Relaxed structures from a DFT study of N on As's site at the antiphase boundary on (110) in AlAs (F-43m)

They can include metastable forms and reference structures, such as a clean host or a free molecule. Learned potentials proposed many of the starting structures, and made any amorphous part.

A guest at one site (Al108As107N), relaxed in r2SCAN:
216
Lattice="0 11.3577 0 -12.0466 0 0 0 0 36.3408" pbc="T T T"
Al -10.039 3.057 0.915
Al -6.023 3.058 0.911
Al -2.008 3.058 0.911
As -8.031 4.478 0.897
As -4.016 4.48 0.897
As 0 4.478 0.897
Al -10.039 8.737 0.911
Al -6.024 8.737 0.912
Al -2.007 8.737 0.912
As -8.032 10.159 0.897
As -4.016 10.157 0.896
As 0 10.159 0.897
Al -8.032 0.22 2.904
Al -4.016 0.219 2.902
Al 0 0.22 2.904
As -10.039 1.641 2.946
As -6.023 1.639 2.937
As -2.008 1.639 2.937
Al -8.032 5.899 2.902
Al -4.016 5.901 2.901
Al 0.001 5.899 2.902
As -10.039 7.32 2.937
As -6.025 7.32 2.938
As -2.006 7.32 2.938
Al -6.022 3.08 4.947
Al -2.009 3.08 4.947
As -8.032 4.485 4.9
As -4.016 4.489 4.899
As 0 4.485 4.9
Al -10.039 8.758 4.949
As -8.032 10.168 4.905
As -4.016 10.163 4.901
As 0.001 10.168 4.905
Al -10.039 3.077 4.964
Al -6.026 8.758 4.951
Al -2.006 8.758 4.951
As -6.021 1.55 6.918
As -2.01 1.55 6.918
As -10.039 1.552 6.95
As -10.039 7.222 6.916
As -6.026 7.224 6.922
As -2.005 7.224 6.922
Al -8.03 0.089 7.015
Al -4.016 0.085 7.008
Al -0.002 0.089 7.015
Al -8.032 5.758 7.01
Al -4.016 5.764 7.009
Al 0.001 5.758 7.01
Al -8.031 4.172 9
Al -4.016 4.186 9.001
Al -0.001 4.172 9
Al -12.044 9.859 8.999
Al -8.034 9.859 8.999
Al -4.016 9.854 8.993
As -10.039 2.716 9.132
As -6.018 2.712 9.091
As -2.013 2.712 9.091
As -10.039 8.396 9.081
As -6.026 8.397 9.089
As -2.005 8.397 9.089
Al -10.039 6.869 11.05
Al -10.039 1.183 11.13
Al -6.016 1.17 11.054
Al -2.016 1.17 11.054
As -12.043 5.458 11.102
As -8.035 5.457 11.101
As -4.016 5.48 11.105
Al -6.037 6.877 11.068
Al -1.994 6.877 11.068
As -8.033 11.135 11.11
As -4.016 11.101 11.114
As 0.001 11.135 11.11
As -6.026 2.62 13.048
As -2.005 2.62 13.048
Al -12.034 4.035 13.089
Al -8.044 4.035 13.089
Al -4.016 4.031 13.073
As -10.039 8.305 13.064
As -6.068 8.295 13.103
As -1.963 8.295 13.103
Al -4.016 9.674 13.114
Al -12.012 9.766 13.132
Al -8.066 9.766 13.132
As -10.039 2.614 13.178
Al -6.028 1.195 15.072
Al -2.004 1.195 15.072
As -11.987 5.361 15.142
As -8.09 5.361 15.142
As -4.016 5.448 15.073
Al -6.065 6.813 15.099
Al -1.966 6.813 15.099
Al -10.039 6.854 15.061
As -4.016 11.135 15.079
As -11.979 11.236 15.132
As -8.099 11.236 15.132
Al -10.039 1.447 15.41
N -10.039 2.616 17.06
As -6.111 2.633 17.06
As -1.921 2.633 17.06
Al -11.705 3.782 17.06
Al -8.373 3.782 17.06
Al -4.016 4.025 17.06
As -10.039 8.297 17.06
As -6.04 8.29 17.06
As -1.991 8.29 17.06
Al -12.042 9.732 17.06
Al -8.036 9.732 17.06
Al -4.016 9.694 17.06
Al -10.039 1.447 18.71
Al -6.028 1.195 19.048
Al -2.004 1.195 19.048
As -11.988 5.361 18.978
As -8.091 5.361 18.978
As -4.016 5.448 19.047
Al -6.065 6.813 19.021
Al -1.966 6.813 19.021
As -4.016 11.135 19.041
As -11.979 11.236 18.988
As -8.099 11.236 18.988
Al -10.039 6.854 19.059
As -10.039 2.614 20.942
Al -12.034 4.035 21.031
Al -8.044 4.035 21.031
Al -4.016 4.031 21.047
As -6.069 8.295 21.017
As -1.963 8.295 21.017
Al -4.016 9.674 21.006
Al -12.012 9.766 20.988
Al -8.067 9.766 20.988
As -6.026 2.62 21.072
As -2.005 2.62 21.072
As -10.039 8.305 21.056
Al -10.039 1.183 22.989
As -12.043 5.457 23.018
As -8.035 5.457 23.018
As -4.016 5.48 23.015
As -8.033 11.135 23.01
As -4.016 11.101 23.005
As 0.001 11.135 23.01
Al -6.016 1.17 23.065
Al -2.016 1.17 23.065
Al -10.039 6.869 23.07
Al -6.037 6.877 23.051
Al -1.994 6.877 23.051
As -10.039 2.716 24.987
As -6.018 2.712 25.029
As -2.013 2.712 25.029
As -10.039 8.396 25.038
As -6.026 8.397 25.031
As -2.005 8.397 25.031
Al -8.031 4.172 25.12
Al -4.016 4.186 25.119
Al -0.001 4.172 25.12
Al -12.044 9.859 25.121
Al -8.034 9.859 25.121
Al -4.016 9.854 25.127
Al -8.03 0.089 27.105
Al -4.016 0.085 27.112
Al -0.002 0.089 27.105
Al -8.032 5.758 27.11
Al -4.016 5.764 27.111
Al 0.001 5.758 27.109
As -6.021 1.55 27.202
As -2.01 1.55 27.202
As -10.039 1.552 27.17
As -10.039 7.222 27.204
As -6.027 7.224 27.198
As -2.005 7.224 27.198
Al -10.039 3.077 29.156
Al -6.022 3.08 29.173
Al -2.009 3.08 29.173
As -8.032 4.485 29.22
As -4.016 4.489 29.221
As 0 4.485 29.22
Al -10.039 8.758 29.171
Al -6.026 8.758 29.168
Al -2.006 8.758 29.168
As -8.033 10.168 29.214
As -4.016 10.163 29.219
As 0.001 10.168 29.214
Al -8.032 0.22 31.216
Al -4.016 0.219 31.218
Al 0 0.22 31.216
As -10.039 1.641 31.174
As -6.023 1.639 31.183
As -2.008 1.639 31.183
Al -8.032 5.899 31.218
Al -4.016 5.901 31.219
Al 0.001 5.899 31.218
As -10.039 7.32 31.183
As -6.025 7.32 31.182
As -2.006 7.32 31.182
Al -10.039 3.057 33.205
Al -6.023 3.058 33.208
Al -2.008 3.058 33.208
As -8.031 4.478 33.223
As -4.016 4.48 33.223
As 0 4.478 33.223
Al -10.039 8.737 33.209
Al -6.024 8.737 33.208
Al -2.007 8.737 33.208
As -8.032 10.159 33.223
As -4.016 10.157 33.224
As 0 10.159 33.223
Al -8.031 0.218 35.23
Al -4.016 0.217 35.23
Al 0 0.218 35.23
As -10.039 1.642 35.23
As -6.023 1.641 35.23
As -2.008 1.641 35.23
Al -8.032 5.896 35.23
Al -4.016 5.897 35.23
Al 0 5.896 35.23
As -10.039 7.32 35.23
As -6.024 7.32 35.23
As -2.007 7.32 35.23
